Relaxed surfaces of KN6Hf2Sc3 (P-3m1)

Miller indices refer to the conventional cell with roughly a = 3.2 Å, c = 16.8 Å. A slab's termination, or an adsorbate's site, needn't be the most stable one. Unless it was free, the lattice is the bulk crystal's, which may come from another functional.

A (01-14) slab (10 Hf, 5 K, 30 N and 15 Sc atoms), relaxed in r2SCAN:
60
Lattice="3.2211 0 0 0 20.1828 0 0 0 25.6702" pbc="T T F"
K 0 0.038 7.569
N 1.611 2.419 7.77
Hf 0 3.632 8.058
N 1.611 5.47 8.176
Sc 0 6.912 8.273
N 1.611 8.57 8.347
Sc 0 10.046 8.387
N 1.611 11.673 8.414
Sc 0 13.175 8.431
N 1.611 14.786 8.415
N 1.611 17.741 8.444
Hf 0 16.389 8.474
N 0 3.817 10.144
K 1.611 1.515 10.347
Hf 1.611 5.129 10.389
N 0 6.877 10.458
Sc 1.611 8.411 10.517
Hf 1.611 18.16 10.531
N 0 10.033 10.581
Sc 1.611 11.58 10.593
N 0 13.204 10.602
Sc 1.611 14.754 10.644
N 0 16.378 10.561
N 0 19.436 10.778
N 1.611 5.378 12.522
K 0 3.085 12.835
Hf 0 6.668 12.769
N 1.611 8.42 12.805
Sc 0 9.949 12.808
N 1.611 11.582 12.842
Sc 0 13.176 12.835
N 1.611 14.769 12.828
Sc 0 16.403 12.863
N 1.611 17.932 12.865
Hf 0 19.684 12.901
N 1.611 0.791 13.148
N 0 6.916 14.892
Sc 1.611 11.598 15.026
Hf 1.611 8.191 15.139
N 0 9.974 15.109
N 0 13.148 15.068
Sc 1.611 14.772 15.077
N 0 16.319 15.09
Sc 1.611 17.941 15.153
N 0 19.475 15.212
Hf 1.611 1.04 15.281
K 1.611 4.654 15.323
N 0 2.352 15.526
N 1.611 8.611 17.226
Hf 0 9.963 17.196
Sc 0 13.177 17.24
N 1.611 11.566 17.256
N 1.611 14.679 17.256
Sc 0 16.306 17.283
N 1.611 17.782 17.324
Sc 0 19.44 17.397
N 1.611 0.699 17.494
Hf 0 2.537 17.612
N 1.611 3.75 17.9
K 0 6.132 18.101
